Relaxed structures from a DFT study of these cases:
- Mo(CO)6 adsorbed on a full inhibitor layer of benzaldehyde (bound by benzaldehyde → C7H5O* + ½ H2; 2.0 per nm²) on bare W(110)
- the reaction Mo(CO)6 → Mo(CO)5* + CO* at a full inhibitor layer of benzaldehyde (bound by benzaldehyde → C7H5O* + ½ H2; 2.0 per nm²) on bare W(110)
- the reaction [C7H5O]* + Mo(CO)6 → [C7H5O]Mo(CO)5* + CO at a full inhibitor layer of benzaldehyde (bound by benzaldehyde → C7H5O* + ½ H2; 2.0 per nm²) on bare W(110)
- Mo(CO)6 adsorbed on a full inhibitor layer of benzaldehyde (bound by benzaldehyde → C7H5O* + ½ H2; 2.0 per nm²), less one molecule per cell, on bare W(110)
- the reaction Mo(CO)6 → Mo(CO)5* + CO* at a full inhibitor layer of benzaldehyde (bound by benzaldehyde → C7H5O* + ½ H2; 2.0 per nm²), less one molecule per cell, on bare W(110)

They can include metastable forms and reference structures, such as a clean host or a free molecule. Learned potentials proposed many of the starting structures, and made any amorphous part.

A slab (C20H10MoO8W84), relaxed in r2SCAN+rVV10 with the first 42 atoms held:
123
Lattice="12.9382 0 0 -5.9863 11.47 0 0 0 25" pbc="T T F"
W 3.862 0.273 6
W 11.586 0.819 6
W 6.373 1.365 6
W 1.159 1.912 6
W 8.883 2.458 6
W 3.669 3.004 6
W -1.545 3.55 6
W 6.179 4.096 6
W 0.965 4.643 6
W 8.69 5.189 6
W 3.476 5.735 6
W -1.738 6.281 6
W 5.986 6.827 6
W 0.772 7.374 6
W 8.497 7.92 6
W 3.283 8.466 6
W -1.931 9.012 6
W 5.793 9.558 6
W 0.579 10.104 6
W -4.635 10.651 6
W 3.09 11.197 6
W 0 0 8.235
W 7.724 0.546 8.235
W 2.51 1.092 8.235
W 10.235 1.639 8.235
W 5.021 2.185 8.235
W -0.193 2.731 8.235
W 7.531 3.277 8.235
W 2.317 3.823 8.235
W 10.042 4.37 8.235
W 4.828 4.916 8.235
W -0.386 5.462 8.235
W 7.338 6.008 8.235
W 2.124 6.554 8.235
W -3.09 7.101 8.235
W 4.635 7.647 8.235
W -0.579 8.193 8.235
W 7.145 8.739 8.235
W 1.931 9.285 8.235
W -3.283 9.832 8.235
W 4.441 10.378 8.235
W -0.772 10.924 8.235
W 6.402 1.364 10.45
W 8.501 7.934 10.445
W 5.806 9.567 10.43
W -4.647 10.679 10.441
W 3.875 0.259 10.467
W 11.591 0.833 10.46
W 1.161 1.928 10.476
W 8.881 2.457 10.468
W 3.698 2.99 10.457
W -1.533 3.56 10.49
W 6.168 4.075 10.484
W 0.971 4.663 10.473
W 8.671 5.18 10.466
W 3.475 5.733 10.53
W -1.754 6.3 10.454
W 5.975 6.807 10.464
W 0.78 7.359 10.458
W 3.269 8.464 10.484
W -1.924 8.992 10.456
W 0.587 10.083 10.498
W 3.104 11.214 10.5
W -0.453 5.522 12.614
W 7.337 6.061 12.578
W 7.16 8.707 12.583
W -3.298 9.824 12.605
W -0.797 10.962 12.57
W 0.015 0.037 12.676
W 7.735 0.537 12.723
W 10.326 1.729 12.695
W 5.042 2.161 12.67
W -0.155 2.756 12.665
W 7.522 3.267 12.746
W 2.453 3.692 12.686
W 9.961 4.393 12.679
W -3.137 7.079 12.673
W 4.674 7.793 12.66
W 1.857 9.201 12.681
W 4.425 10.428 12.687
W 2.491 1.061 12.765
W 4.856 5.008 12.808
W 2.083 6.552 12.812
W -0.59 8.186 12.782
C 1.18 4.815 13.936
C 4.088 3.375 14.215
O -0.066 4.285 14.271
C 4.1 6.533 14.28
C -2.578 8.357 14.306
C 3.126 11.078 14.27
O 1.887 10.466 14.365
C -4.777 9.59 14.513
O -1.24 8.38 14.642
C 9.027 0.997 14.728
O 4.818 2.417 14.727
H 7.661 8.615 14.732
C -3.332 9.553 14.745
C -2.681 10.848 14.714
C 7.737 1.673 14.84
C 10.167 3.193 14.813
C 8.882 3.866 14.817
O 4.611 7.613 14.754
C -5.577 10.786 14.833
C 1.11 0.552 14.937
C 2.556 0.625 14.914
C 10.251 1.753 14.883
C 7.665 3.103 14.972
H -1.619 10.882 14.987
H 6.88 1.114 15.198
H -1.916 3.749 15.185
H 8.856 4.884 15.187
Mo 2.991 4.974 15.161
H 11.084 1.279 15.383
H 0.591 1.4 15.368
H 6.445 10.645 15.393
H 3.041 1.414 15.474
H 6.834 3.534 15.509
C 2.137 6.544 16.188
C 1.901 3.733 16.382
C 4.517 4.873 16.503
O 1.709 7.435 16.756
O 1.259 3.11 17.096
O 5.387 4.801 17.242

A slab (C20H10MoO8W84), relaxed in r2SCAN+rVV10 with the first 42 atoms held:
123
Lattice="12.9382 0 0 -5.9863 11.47 0 0 0 25" pbc="T T F"
W 3.862 0.273 6
W 11.586 0.819 6
W 6.373 1.365 6
W 1.159 1.912 6
W 8.883 2.458 6
W 3.669 3.004 6
W -1.545 3.55 6
W 6.179 4.096 6
W 0.965 4.643 6
W 8.69 5.189 6
W 3.476 5.735 6
W -1.738 6.281 6
W 5.986 6.827 6
W 0.772 7.374 6
W 8.497 7.92 6
W 3.283 8.466 6
W -1.931 9.012 6
W 5.793 9.558 6
W 0.579 10.104 6
W -4.635 10.651 6
W 3.09 11.197 6
W 0 0 8.235
W 7.724 0.546 8.235
W 2.51 1.092 8.235
W 10.235 1.639 8.235
W 5.021 2.185 8.235
W -0.193 2.731 8.235
W 7.531 3.277 8.235
W 2.317 3.823 8.235
W 10.042 4.37 8.235
W 4.828 4.916 8.235
W -0.386 5.462 8.235
W 7.338 6.008 8.235
W 2.124 6.554 8.235
W -3.09 7.101 8.235
W 4.635 7.647 8.235
W -0.579 8.193 8.235
W 7.145 8.739 8.235
W 1.931 9.285 8.235
W -3.283 9.832 8.235
W 4.441 10.378 8.235
W -0.772 10.924 8.235
W 0.978 4.669 10.447
W 0.763 7.366 10.442
W -4.65 10.673 10.443
W 3.86 0.277 10.485
W 11.579 0.809 10.455
W 6.39 1.378 10.461
W 1.157 1.927 10.461
W 8.885 2.447 10.477
W 3.669 3.003 10.497
W -1.53 3.556 10.471
W 6.189 4.095 10.482
W 8.696 5.169 10.462
W 3.49 5.745 10.478
W -1.736 6.283 10.484
W 5.986 6.825 10.473
W 8.497 7.913 10.465
W 3.263 8.474 10.462
W -1.926 8.995 10.454
W 5.791 9.545 10.452
W 0.578 10.107 10.486
W 3.104 11.209 10.506
W -0.116 2.73 12.56
W 4.862 4.964 12.642
W 7.137 8.747 12.594
W -3.312 9.812 12.613
W -0.82 10.987 12.576
W 7.716 0.547 12.734
W 10.34 1.694 12.683
W 5.023 2.221 12.714
W 7.552 3.264 12.746
W 2.368 3.792 12.722
W 10.041 4.37 12.688
W -0.379 5.427 12.694
W 7.357 6.033 12.678
W 2.099 6.623 12.653
W -3.115 7.064 12.666
W -0.584 8.238 12.742
W 1.863 9.244 12.663
W 4.425 10.367 12.709
W -5.969 11.459 12.691
W 2.452 1.085 12.801
W 4.657 7.653 12.779
C 5.899 6.881 14.14
C 3.949 3.518 14.159
C 1.188 5.667 14.295
C -2.518 8.338 14.292
C 3.125 11.078 14.276
O 1.875 10.489 14.362
O -1.176 8.329 14.616
C -4.706 9.532 14.594
C 9.048 1 14.728
O 4.713 2.613 14.74
C -3.256 9.541 14.749
C -2.628 10.849 14.674
C 7.769 1.708 14.833
C 10.246 3.157 14.839
C 8.982 3.864 14.825
O 0.047 5.453 14.802
O 6.875 6.426 14.807
C 1.143 0.517 14.911
C 2.596 0.614 14.915
C 10.29 1.719 14.887
H 7.781 8.569 14.87
C -5.524 10.727 14.854
H -1.557 10.898 14.931
C 7.735 3.143 14.967
Mo 3.27 5.514 14.976
H 6.905 1.17 15.209
H -1.821 3.691 15.207
H 8.975 4.887 15.184
H 11.116 1.21 15.362
H 0.621 1.36 15.352
H 6.51 10.592 15.437
H 3.061 1.4 15.499
H 6.925 3.6 15.516
C 2.998 7.315 15.891
C 2.22 4.424 16.253
C 4.781 5.166 16.283
O 2.858 8.313 16.433
O 1.572 3.755 16.924
O 5.549 4.902 17.089

A slab (C20H10MoO8W84), relaxed in r2SCAN+rVV10 with the first 42 atoms held:
123
Lattice="12.9382 0 0 -5.9863 11.47 0 0 0 25" pbc="T T F"
W 3.862 0.273 6
W 11.586 0.819 6
W 6.373 1.365 6
W 1.159 1.912 6
W 8.883 2.458 6
W 3.669 3.004 6
W -1.545 3.55 6
W 6.179 4.096 6
W 0.965 4.643 6
W 8.69 5.189 6
W 3.476 5.735 6
W -1.738 6.281 6
W 5.986 6.827 6
W 0.772 7.374 6
W 8.497 7.92 6
W 3.283 8.466 6
W -1.931 9.012 6
W 5.793 9.558 6
W 0.579 10.104 6
W -4.635 10.651 6
W 3.09 11.197 6
W 0 0 8.235
W 7.724 0.546 8.235
W 2.51 1.092 8.235
W 10.235 1.639 8.235
W 5.021 2.185 8.235
W -0.193 2.731 8.235
W 7.531 3.277 8.235
W 2.317 3.823 8.235
W 10.042 4.37 8.235
W 4.828 4.916 8.235
W -0.386 5.462 8.235
W 7.338 6.008 8.235
W 2.124 6.554 8.235
W -3.09 7.101 8.235
W 4.635 7.647 8.235
W -0.579 8.193 8.235
W 7.145 8.739 8.235
W 1.931 9.285 8.235
W -3.283 9.832 8.235
W 4.441 10.378 8.235
W -0.772 10.924 8.235
W 3.697 2.992 10.443
W 0.773 7.358 10.447
W 8.5 7.934 10.449
W 5.804 9.564 10.442
W -4.65 10.678 10.439
W 3.875 0.26 10.465
W 11.589 0.829 10.462
W 6.397 1.368 10.458
W 1.158 1.927 10.469
W 8.882 2.457 10.469
W -1.534 3.556 10.488
W 6.172 4.08 10.488
W 0.972 4.661 10.475
W 8.674 5.183 10.465
W 3.481 5.742 10.506
W -1.748 6.296 10.462
W 5.98 6.815 10.46
W 3.273 8.461 10.496
W -1.922 8.988 10.458
W 0.586 10.088 10.501
W 3.102 11.213 10.501
W -0.417 5.506 12.625
W 7.329 6.064 12.584
W 7.15 8.712 12.593
W -3.295 9.825 12.596
W -0.805 10.964 12.58
W 0.025 0.036 12.695
W 7.729 0.547 12.728
W 2.51 1.091 12.729
W 10.327 1.724 12.698
W 5.019 2.174 12.67
W -0.168 2.743 12.67
W 7.538 3.273 12.749
W 2.406 3.746 12.653
W 9.968 4.394 12.675
W 4.841 4.957 12.725
W -3.145 7.078 12.674
W 4.67 7.765 12.691
W 1.841 9.22 12.688
W 4.428 10.427 12.681
W 2.115 6.575 12.806
W -0.597 8.176 12.782
C 1.141 4.691 13.985
C 4.312 3.587 14.304
O -0.112 4.239 14.324
C -2.588 8.36 14.305
C 3.13 11.095 14.269
C 3.456 6.998 14.389
O 1.883 10.491 14.366
C -4.769 9.645 14.516
O -1.249 8.374 14.639
C 9.031 1.014 14.73
H 7.644 8.687 14.748
C -3.321 9.572 14.735
C -2.639 10.852 14.661
C 7.738 1.695 14.833
O 4.871 2.524 14.758
C 10.168 3.21 14.823
C 8.888 3.885 14.821
O 4.311 7.839 14.791
C -5.531 10.864 14.849
C 1.193 0.612 14.945
C 2.634 0.649 14.878
C 10.252 1.77 14.89
H -1.571 10.861 14.932
C 7.669 3.127 14.971
H 6.882 1.139 15.195
H -1.916 3.766 15.192
H 8.864 4.905 15.187
Mo 2.953 5.027 15.179
H 11.089 1.296 15.384
H 3.159 1.421 15.419
H 0.706 1.48 15.379
H 6.5 10.747 15.431
H 6.842 3.562 15.511
C 1.476 5.918 16.278
C 4.527 5.548 16.352
C 2.68 3.551 16.538
O 0.601 6.353 16.865
O 5.44 5.845 16.973
O 2.546 2.8 17.394

A slab (C14H10O2W84), relaxed in r2SCAN+rVV10 with the first 42 atoms held:
110
Lattice="12.9382 0 0 -5.9863 11.47 0 0 0 22.5" pbc="T T F"
W 3.862 0.273 6
W 11.586 0.819 6
W 6.373 1.365 6
W 1.159 1.912 6
W 8.883 2.458 6
W 3.669 3.004 6
W -1.545 3.55 6
W 6.179 4.096 6
W 0.965 4.643 6
W 8.69 5.189 6
W 3.476 5.735 6
W -1.738 6.281 6
W 5.986 6.827 6
W 0.772 7.374 6
W 8.497 7.92 6
W 3.283 8.466 6
W -1.931 9.012 6
W 5.793 9.558 6
W 0.579 10.104 6
W -4.635 10.651 6
W 3.09 11.197 6
W 0 0 8.235
W 7.724 0.546 8.235
W 2.51 1.092 8.235
W 10.235 1.639 8.235
W 5.021 2.185 8.235
W -0.193 2.731 8.235
W 7.531 3.277 8.235
W 2.317 3.823 8.235
W 10.042 4.37 8.235
W 4.828 4.916 8.235
W -0.386 5.462 8.235
W 7.338 6.008 8.235
W 2.124 6.554 8.235
W -3.09 7.101 8.235
W 4.635 7.647 8.235
W -0.579 8.193 8.235
W 7.145 8.739 8.235
W 1.931 9.285 8.235
W -3.283 9.832 8.235
W 4.441 10.378 8.235
W -0.772 10.924 8.235
W 5.81 9.559 10.443
W 3.856 0.259 10.47
W 11.577 0.81 10.457
W 6.382 1.387 10.473
W 1.148 1.913 10.466
W 8.876 2.458 10.484
W 3.665 2.997 10.481
W -1.542 3.548 10.472
W 6.181 4.098 10.461
W 0.977 4.651 10.463
W 8.684 5.175 10.484
W 3.485 5.74 10.467
W -1.727 6.289 10.493
W 5.985 6.825 10.461
W 0.792 7.376 10.451
W 8.509 7.927 10.463
W 3.29 8.476 10.48
W -1.916 8.988 10.471
W 0.584 10.097 10.504
W -4.647 10.674 10.45
W 3.096 11.211 10.514
W 5.01 2.224 12.596
W -0.126 2.742 12.584
W 2.344 3.862 12.628
W 4.83 4.929 12.622
W -0.367 5.469 12.594
W 7.331 6.041 12.603
W 2.113 6.583 12.629
W 4.601 7.662 12.631
W 7.116 8.689 12.606
W -3.299 9.842 12.61
W -0.821 11.008 12.582
W 7.725 0.54 12.748
W 10.348 1.689 12.693
W 10.038 4.377 12.711
W -3.157 7.073 12.703
W 1.862 9.211 12.706
W 4.438 10.364 12.707
W -5.966 11.463 12.702
W 2.514 1.148 12.787
W 7.525 3.276 12.803
W -0.582 8.203 12.818
C -2.619 8.382 14.316
C 3.121 11.047 14.278
O 1.867 10.465 14.386
C -4.787 9.679 14.519
O -1.273 8.391 14.645
C 9.054 0.963 14.739
H 7.614 8.727 14.748
C -2.651 10.874 14.689
C 10.238 3.134 14.849
C -3.343 9.595 14.751
C 1.188 0.651 14.947
C 2.635 0.679 14.933
C 7.779 1.658 14.874
C 10.297 1.692 14.879
C 8.971 3.834 14.854
C -5.543 10.901 14.85
C 7.732 3.094 15.012
H -1.584 10.863 14.952
H 6.929 1.1 15.249
H -1.835 3.667 15.226
H 8.968 4.851 15.23
H 11.125 1.194 15.363
H 0.697 1.519 15.375
H 6.493 10.787 15.441
H 3.127 1.437 15.531
H 6.934 3.545 15.586

A slab (C20H10MoO8W84), relaxed in r2SCAN+rVV10 with the first 42 atoms held:
123
Lattice="12.9382 0 0 -5.9863 11.47 0 0 0 25" pbc="T T F"
W 3.862 0.273 6
W 11.586 0.819 6
W 6.373 1.365 6
W 1.159 1.912 6
W 8.883 2.458 6
W 3.669 3.004 6
W -1.545 3.55 6
W 6.179 4.096 6
W 0.965 4.643 6
W 8.69 5.189 6
W 3.476 5.735 6
W -1.738 6.281 6
W 5.986 6.827 6
W 0.772 7.374 6
W 8.497 7.92 6
W 3.283 8.466 6
W -1.931 9.012 6
W 5.793 9.558 6
W 0.579 10.104 6
W -4.635 10.651 6
W 3.09 11.197 6
W 0 0 8.235
W 7.724 0.546 8.235
W 2.51 1.092 8.235
W 10.235 1.639 8.235
W 5.021 2.185 8.235
W -0.193 2.731 8.235
W 7.531 3.277 8.235
W 2.317 3.823 8.235
W 10.042 4.37 8.235
W 4.828 4.916 8.235
W -0.386 5.462 8.235
W 7.338 6.008 8.235
W 2.124 6.554 8.235
W -3.09 7.101 8.235
W 4.635 7.647 8.235
W -0.579 8.193 8.235
W 7.145 8.739 8.235
W 1.931 9.285 8.235
W -3.283 9.832 8.235
W 4.441 10.378 8.235
W -0.772 10.924 8.235
W 8.7 5.163 10.435
W 0.773 7.372 10.438
W 3.869 0.264 10.475
W 11.587 0.831 10.453
W 6.4 1.368 10.456
W 1.162 1.934 10.472
W 8.887 2.45 10.466
W 3.703 2.98 10.451
W -1.525 3.555 10.489
W 6.194 4.089 10.474
W 0.967 4.662 10.454
W 3.479 5.728 10.505
W -1.754 6.308 10.456
W 5.973 6.838 10.482
W 8.481 7.919 10.484
W 3.276 8.46 10.481
W -1.939 9 10.454
W 5.796 9.548 10.464
W 0.582 10.093 10.489
W -4.659 10.674 10.463
W 3.105 11.207 10.499
W -0.416 5.514 12.612
W 7.338 6.059 12.64
W -3.304 9.786 12.612
W -0.817 10.98 12.569
W 0.019 0.054 12.67
W 7.725 0.542 12.721
W 10.343 1.723 12.687
W 5.045 2.204 12.701
W -0.152 2.776 12.661
W 2.467 3.717 12.665
W 9.974 4.393 12.661
W 4.903 4.966 12.676
W 2.059 6.606 12.713
W -3.093 7.059 12.666
W 1.861 9.229 12.668
W 4.413 10.402 12.654
W 2.466 1.048 12.8
W 7.547 3.246 12.757
W 4.566 7.634 12.752
W -0.569 8.204 12.758
W 7.068 8.864 12.771
C 1.236 4.895 13.9
C 6.403 7.03 14.031
C 4.013 3.44 14.195
O 0.02 4.333 14.297
C -2.404 8.304 14.296
C 3.132 11.072 14.261
O 1.883 10.486 14.358
O 5.81 8.036 14.577
C -2.574 10.835 14.633
C 9.049 0.995 14.714
O -1.076 8.28 14.653
C -4.577 9.374 14.727
C -3.141 9.508 14.744
C 1.134 0.388 14.778
C 7.759 1.685 14.825
O 4.765 2.541 14.76
C 10.211 3.174 14.812
C 8.933 3.861 14.81
C -5.472 10.522 14.803
C 2.593 0.559 14.893
C 10.276 1.735 14.884
Mo 3.19 5.36 14.877
H -1.498 10.93 14.875
C 7.704 3.117 14.972
H 8.024 8.425 15.132
H 6.906 1.132 15.2
H -1.864 3.722 15.179
H 8.914 4.883 15.17
H 0.568 1.164 15.286
H 11.107 1.247 15.371
H 6.572 10.405 15.405
H 6.887 3.558 15.524
H 2.978 1.319 15.563
C 2.749 7.203 15.652
C 4.869 5.516 15.998
O 2.601 8.201 16.198
C 2.311 4.311 16.352
O 5.778 5.559 16.697
O 1.75 3.658 17.108
